Relaxed structures: P-3m1 ZrTe2(0001) on I4/m Nb5Se4(110)

7 cells of ZrTe2(0001) on 4 of Nb5Se4(110), with [1-100] along [001]; the film is strained by +0.3% and −0.3% in the plane and −0.1% along its normal. The learned potential PET-MAD placed the film on the substrate, for up to three pairs of terminations. DFT then relaxed up to 6 Å on each side of the interface, with the rest of the substrate held and the rest of the film rigid, and the same atoms of each slab alone.

The interface (40 Nb, 32 Se, 28 Te and 14 Zr atoms), relaxed in r2SCAN+rVV10:
114
Lattice="6.8886 0 0 3.4443 14.0067 0 0 0 38.4" pbc="T T F"
Se 3.444 5.51 6.817
Se 6.888 5.51 6.817
Se 5.166 12.514 6.817
Se 8.611 12.514 6.817
Nb 3.445 0.494 7.246
Nb 6.889 0.494 7.246
Nb 5.167 7.498 7.246
Nb 8.611 7.498 7.246
Se 1.724 2.446 7.512
Se 5.168 2.446 7.512
Se 3.446 9.45 7.512
Se 6.89 9.45 7.512
Nb 1.723 4.702 8.76
Nb 5.168 4.702 8.76
Nb 3.446 11.705 8.76
Nb 6.89 11.705 8.76
Nb 3.445 6.944 9.23
Nb 6.89 6.944 9.23
Nb 5.167 13.947 9.23
Nb 8.612 13.947 9.23
Nb 3.445 2.243 9.612
Nb 6.889 2.243 9.612
Nb 5.167 9.246 9.612
Nb 8.611 9.246 9.612
Se 3.444 4.592 10.805
Se 6.889 4.592 10.805
Se 5.166 11.595 10.805
Se 8.611 11.595 10.805
Nb 1.722 6.522 11.428
Nb 5.166 6.522 11.428
Nb 3.444 13.525 11.428
Nb 6.889 13.525 11.428
Se 1.722 1.567 11.556
Se 5.166 1.567 11.556
Se 3.444 8.57 11.556
Se 6.889 8.57 11.556
Se 1.722 5.437 13.797
Se 5.166 5.437 13.797
Se 3.444 12.44 13.797
Se 6.889 12.44 13.797
Nb 1.722 0.481 13.925
Nb 5.166 0.481 13.925
Nb 3.444 7.485 13.925
Nb 6.889 7.485 13.925
Se 3.457 2.427 14.621
Se 6.904 2.407 14.583
Se 5.151 9.424 14.569
Se 8.601 9.418 14.643
Nb 6.896 4.782 15.748
Nb 5.268 11.79 15.745
Nb 3.412 4.801 15.751
Nb 8.531 11.818 15.78
Nb 0.029 0.017 16.155
Nb 3.461 0.09 16.154
Nb 5.144 7.027 16.181
Nb 8.591 7.065 16.16
Nb 1.708 2.302 16.623
Nb 5.244 2.308 16.63
Nb 3.491 9.31 16.631
Nb 6.792 9.306 16.613
Se 1.68 4.574 17.839
Se 5.135 4.643 17.825
Se 3.51 11.667 17.774
Se 6.877 11.518 17.927
Nb 8.537 13.521 18.232
Nb 3.289 6.591 18.283
Nb 6.924 6.564 18.293
Nb 5.371 13.587 18.319
Se 6.93 1.41 18.523
Se 3.524 1.627 18.526
Se 8.547 8.63 18.477
Se 5.122 8.472 18.551
Te 2.68 4.02 21.34
Te 6.252 6.039 21.252
Te 9.412 12.12 21.292
Te 2.779 7.961 21.393
Te 6.132 10.051 21.354
Te 5.938 13.962 21.353
Te 6.018 2.085 21.483
Zr 3.92 5.987 23.134
Zr 7.329 8.05 23.121
Zr 3.822 10.058 23.075
Zr 0.21 0.045 23.185
Zr 3.702 2.027 23.162
Zr 7.305 4.045 23.162
Zr 7.171 12.02 23.184
Te 4.993 8.052 24.839
Te 4.835 0.023 24.939
Te 1.443 2.015 24.933
Te 4.962 4.009 24.899
Te 1.572 6.048 24.875
Te 8.418 10.038 24.874
Te 4.868 12.036 24.9
Te 2.603 0.06 28.072
Te 6.048 2.061 28.072
Te 2.603 4.062 28.072
Te 6.048 6.063 28.072
Te 2.603 8.064 28.072
Te 6.048 10.065 28.072
Te 9.492 12.066 28.072
Zr 0.306 0.052 29.835
Zr 3.751 2.054 29.835
Zr 7.195 4.054 29.835
Zr 3.751 6.055 29.835
Zr 7.195 8.056 29.835
Zr 3.751 10.057 29.835
Zr 7.195 12.058 29.835
Te 4.897 0.062 31.601
Te 1.452 2.063 31.601
Te 4.897 4.064 31.601
Te 8.341 6.065 31.601
Te 4.897 8.066 31.601
Te 8.341 10.067 31.601
Te 4.897 12.068 31.601

The strained slab of P-3m1 ZrTe2(0001) alone (28 Te and 14 Zr atoms), relaxed in r2SCAN+rVV10:
42
Lattice="6.8886 0 0 3.4443 14.0067 0 0 0 24" pbc="T T F"
Te 2.608 0.102 6.842
Te 6.052 2.104 6.841
Te 2.608 4.105 6.84
Te 6.052 6.104 6.84
Te 2.608 8.105 6.841
Te 6.053 10.106 6.842
Te 9.494 12.108 6.841
Zr 0.306 0.092 8.608
Zr 3.752 2.094 8.607
Zr 7.198 4.095 8.609
Zr 3.755 6.094 8.61
Zr 7.198 8.096 8.609
Zr 3.752 10.096 8.608
Zr 7.195 12.099 8.61
Te 4.899 0.107 10.369
Te 1.455 2.107 10.369
Te 4.901 4.107 10.369
Te 8.346 6.109 10.371
Te 4.9 8.11 10.369
Te 8.343 10.111 10.369
Te 4.899 12.112 10.37
Te 2.599 0.099 13.631
Te 6.043 2.1 13.631
Te 2.599 4.101 13.631
Te 6.043 6.102 13.631
Te 2.599 8.102 13.631
Te 6.043 10.104 13.631
Te 9.488 12.104 13.631
Zr 0.302 0.091 15.393
Zr 3.746 2.092 15.393
Zr 7.191 4.093 15.393
Zr 3.746 6.094 15.393
Zr 7.191 8.095 15.393
Zr 3.746 10.096 15.393
Zr 7.191 12.097 15.393
Te 4.893 0.1 17.16
Te 1.448 2.101 17.16
Te 4.893 4.102 17.16
Te 8.337 6.103 17.16
Te 4.893 8.104 17.16
Te 8.337 10.105 17.16
Te 4.893 12.106 17.16
